Relaxed surfaces of In3GeO6 (Cmc21)

Miller indices refer to the conventional cell with roughly a = 8.8 Å, b = 10.8 Å, c = 5.7 Å. A slab's termination, or an adsorbate's site, needn't be the most stable one. Unless it was free, the lattice is the bulk crystal's, which may come from another functional.

A (110) slab with C added as an adsorbate (1 C, 4 Ge, 12 In and 24 O atoms), relaxed in RPBE with the first 28 atoms held:
41
Lattice="5.7323 0 0 0 7.0334 0 0 0 26.9563" pbc="T T F"
In 2.678 6.138 5.453
O 4.009 4.389 6.323
O 0.882 1.8 6.407
O 1.354 4.939 6.823
In 2.46 3.111 6.867
O 3.811 1.006 7.427
Ge 5.537 1.469 7.766
In 5.321 5.015 7.855
O 0.551 0.084 8.675
O 5.368 2.94 8.855
O 2.467 2.838 9.063
In 2.715 0.637 9.335
O 3.564 5.623 9.268
Ge 2.693 4.279 10.066
O 0.99 4.71 10.56
In 5.66 2.666 10.975
O 4.386 0.88 11.083
O 1.553 0.958 11.2
O 3.676 3.871 11.508
In 0.128 6.374 11.618
In 2.994 0.66 12.838
O 0.81 3.163 12.948
O 4.419 6.075 13.256
O 1.52 6.153 13.373
In 2.794 4.367 13.481
O 3.856 2.323 13.897
Ge 5.559 2.755 14.39
In 5.581 6.396 15.121
O 0.664 1.405 15.201
O 5.279 4.205 15.361
O 2.457 4.105 15.595
O 3.411 7.006 15.921
In 2.683 2.035 16.522
Ge 2.755 5.505 16.904
O 0.844 5.937 17.053
In 5.673 3.969 17.505
O 4.336 2.388 17.759
O 1.357 2.535 18.085
In 5.671 0.996 18.98
C 4.861 4.76 20.027
O 4.275 4.755 21.006

A (110) slab with C added as an adsorbate (1 C, 4 Ge, 12 In and 24 O atoms), relaxed in RPBE with the first 28 atoms held:
41
Lattice="5.7323 0 0 0 7.0334 0 0 0 26.9563" pbc="T T F"
In 2.678 6.138 5.453
O 4.009 4.389 6.323
O 0.882 1.8 6.407
O 1.354 4.939 6.823
In 2.46 3.111 6.867
O 3.811 1.006 7.427
Ge 5.537 1.469 7.766
In 5.321 5.015 7.855
O 0.551 0.084 8.675
O 5.368 2.94 8.855
O 2.467 2.838 9.063
In 2.715 0.637 9.335
O 3.564 5.623 9.268
Ge 2.693 4.279 10.066
O 0.99 4.71 10.56
In 5.66 2.666 10.975
O 4.386 0.88 11.083
O 1.553 0.958 11.2
O 3.676 3.871 11.508
In 0.128 6.374 11.618
In 2.994 0.66 12.838
O 0.81 3.163 12.948
O 4.419 6.075 13.256
O 1.52 6.153 13.373
In 2.794 4.367 13.481
O 3.856 2.323 13.897
Ge 5.559 2.755 14.39
In 5.581 6.396 15.121
O 0.682 1.423 15.15
O 5.332 4.124 15.514
O 2.467 3.949 15.608
O 3.432 6.71 15.914
Ge 2.951 5.197 16.75
In 2.144 1.386 16.894
C 0.819 6.548 17.212
In 5.419 3.682 17.676
O 1.343 5.365 17.716
O 3.89 2.078 17.784
O 3.99 5.068 18.182
In 5.155 0.604 18.456
O 0.917 2.299 18.478

A (110) slab with C added as an adsorbate (1 C, 4 Ge, 12 In and 24 O atoms), relaxed in RPBE with the first 28 atoms held:
41
Lattice="5.7323 0 0 0 7.0334 0 0 0 26.9563" pbc="T T F"
In 2.678 6.138 5.453
O 4.009 4.389 6.323
O 0.882 1.8 6.407
O 1.354 4.939 6.823
In 2.46 3.111 6.867
O 3.811 1.006 7.427
Ge 5.537 1.469 7.766
In 5.321 5.015 7.855
O 0.551 0.084 8.675
O 5.368 2.94 8.855
O 2.467 2.838 9.063
In 2.715 0.637 9.335
O 3.564 5.623 9.268
Ge 2.693 4.279 10.066
O 0.99 4.71 10.56
In 5.66 2.666 10.975
O 4.386 0.88 11.083
O 1.553 0.958 11.2
O 3.676 3.871 11.508
In 0.128 6.374 11.618
In 2.994 0.66 12.838
O 0.81 3.163 12.948
O 4.419 6.075 13.256
O 1.52 6.153 13.373
In 2.794 4.367 13.481
O 3.856 2.323 13.897
Ge 5.559 2.755 14.39
In 5.581 6.396 15.121
O 0.691 1.403 15.177
O 5.341 4.163 15.462
O 2.519 4.087 15.623
O 3.439 6.928 15.775
In 2.6 1.919 16.461
Ge 2.609 5.575 16.665
O 0.925 6.086 17.017
O 4.315 2.052 17.704
In 5.285 3.966 17.704
O 3.629 5.296 18.101
C 1.407 2.702 18.418
In 4.489 0.449 19.317
O 1.67 2.417 19.539

A (110) slab (4 Ge, 12 In and 24 O atoms), relaxed in RPBE with the first 28 atoms held:
40
Lattice="5.7323 0 0 0 7.0334 0 0 0 26.9563" pbc="T T F"
In 2.678 6.138 5.453
O 4.009 4.389 6.323
O 0.882 1.8 6.407
O 1.354 4.939 6.823
In 2.46 3.111 6.867
O 3.811 1.006 7.427
Ge 5.537 1.469 7.766
In 5.321 5.015 7.855
O 0.551 0.084 8.675
O 5.368 2.94 8.855
O 2.467 2.838 9.063
In 2.715 0.637 9.335
O 3.564 5.623 9.268
Ge 2.693 4.279 10.066
O 0.99 4.71 10.56
In 5.66 2.666 10.975
O 4.386 0.88 11.083
O 1.553 0.958 11.2
O 3.676 3.871 11.508
In 0.128 6.374 11.618
In 2.994 0.66 12.838
O 0.81 3.163 12.948
O 4.419 6.075 13.256
O 1.52 6.153 13.373
In 2.794 4.367 13.481
O 3.856 2.323 13.897
Ge 5.559 2.755 14.39
In 5.581 6.396 15.121
O 0.699 1.411 15.188
O 5.332 4.196 15.392
O 2.501 4.095 15.602
O 3.414 6.95 15.784
In 2.461 2.017 16.6
Ge 2.669 5.563 16.692
O 0.942 6.028 17.031
O 4.223 2.099 17.639
In 5.327 3.928 17.589
O 1.148 2.65 18.132
O 3.746 5.236 18.051
In 5.567 0.904 18.994

A (110) slab with N added as an adsorbate (4 Ge, 12 In, 1 N and 24 O atoms), relaxed in RPBE with the first 28 atoms held:
41
Lattice="5.7323 0 0 0 7.0334 0 0 0 26.9563" pbc="T T F"
In 2.678 6.138 5.453
O 4.009 4.389 6.323
O 0.882 1.8 6.407
O 1.354 4.939 6.823
In 2.46 3.111 6.867
O 3.811 1.006 7.427
Ge 5.537 1.469 7.766
In 5.321 5.015 7.855
O 0.551 0.084 8.675
O 5.368 2.94 8.855
O 2.467 2.838 9.063
In 2.715 0.637 9.335
O 3.564 5.623 9.268
Ge 2.693 4.279 10.066
O 0.99 4.71 10.56
In 5.66 2.666 10.975
O 4.386 0.88 11.083
O 1.553 0.958 11.2
O 3.676 3.871 11.508
In 0.128 6.374 11.618
In 2.994 0.66 12.838
O 0.81 3.163 12.948
O 4.419 6.075 13.256
O 1.52 6.153 13.373
In 2.794 4.367 13.481
O 3.856 2.323 13.897
Ge 5.559 2.755 14.39
In 5.581 6.396 15.121
O 0.714 1.413 15.191
O 5.447 4.127 15.551
O 2.604 4.154 15.79
O 3.677 6.954 16.153
In 2.363 2.028 16.623
Ge 2.633 5.637 16.823
O 0.985 6.314 16.954
O 3.959 2.166 17.941
In 5.35 3.783 17.869
O 0.93 2.142 18.203
In 5.247 0.488 18.286
O 3.104 5.421 18.591
N 4.534 5.527 18.885

A (110) slab with N added as an adsorbate (4 Ge, 12 In, 1 N and 24 O atoms), relaxed in RPBE with the first 28 atoms held:
41
Lattice="5.7323 0 0 0 7.0334 0 0 0 26.9563" pbc="T T F"
In 2.678 6.138 5.453
O 4.009 4.389 6.323
O 0.882 1.8 6.407
O 1.354 4.939 6.823
In 2.46 3.111 6.867
O 3.811 1.006 7.427
Ge 5.537 1.469 7.766
In 5.321 5.015 7.855
O 0.551 0.084 8.675
O 5.368 2.94 8.855
O 2.467 2.838 9.063
In 2.715 0.637 9.335
O 3.564 5.623 9.268
Ge 2.693 4.279 10.066
O 0.99 4.71 10.56
In 5.66 2.666 10.975
O 4.386 0.88 11.083
O 1.553 0.958 11.2
O 3.676 3.871 11.508
In 0.128 6.374 11.618
In 2.994 0.66 12.838
O 0.81 3.163 12.948
O 4.419 6.075 13.256
O 1.52 6.153 13.373
In 2.794 4.367 13.481
O 3.856 2.323 13.897
Ge 5.559 2.755 14.39
In 5.581 6.396 15.121
O 0.713 1.411 15.158
O 5.533 4.162 15.496
O 2.719 4.049 15.756
O 3.496 6.882 16.037
In 2.483 1.833 16.622
Ge 2.977 5.391 16.99
O 0.812 6.617 16.996
O 4.188 2.199 17.796
In 5.708 3.804 17.755
N 1.372 5.55 17.93
O 4.281 5.356 18.248
O 1.167 2.111 18.294
In 5.336 0.567 18.477

A (110) slab with N added as an adsorbate (4 Ge, 12 In, 1 N and 24 O atoms), relaxed in RPBE with the first 28 atoms held:
41
Lattice="5.7323 0 0 0 7.0334 0 0 0 26.9563" pbc="T T F"
In 2.678 6.138 5.453
O 4.009 4.389 6.323
O 0.882 1.8 6.407
O 1.354 4.939 6.823
In 2.46 3.111 6.867
O 3.811 1.006 7.427
Ge 5.537 1.469 7.766
In 5.321 5.015 7.855
O 0.551 0.084 8.675
O 5.368 2.94 8.855
O 2.467 2.838 9.063
In 2.715 0.637 9.335
O 3.564 5.623 9.268
Ge 2.693 4.279 10.066
O 0.99 4.71 10.56
In 5.66 2.666 10.975
O 4.386 0.88 11.083
O 1.553 0.958 11.2
O 3.676 3.871 11.508
In 0.128 6.374 11.618
In 2.994 0.66 12.838
O 0.81 3.163 12.948
O 4.419 6.075 13.256
O 1.52 6.153 13.373
In 2.794 4.367 13.481
O 3.856 2.323 13.897
Ge 5.559 2.755 14.39
In 5.581 6.396 15.121
O 0.69 1.417 15.219
O 5.337 4.169 15.452
O 2.524 4.095 15.635
O 3.415 6.935 15.801
In 2.615 1.953 16.401
Ge 2.604 5.575 16.7
O 0.901 6.033 17.045
O 4.262 2.083 17.704
In 5.264 3.982 17.66
O 3.644 5.305 18.125
N 1.35 2.738 18.241
In 4.401 0.588 19.391
O 1.484 2.246 19.358
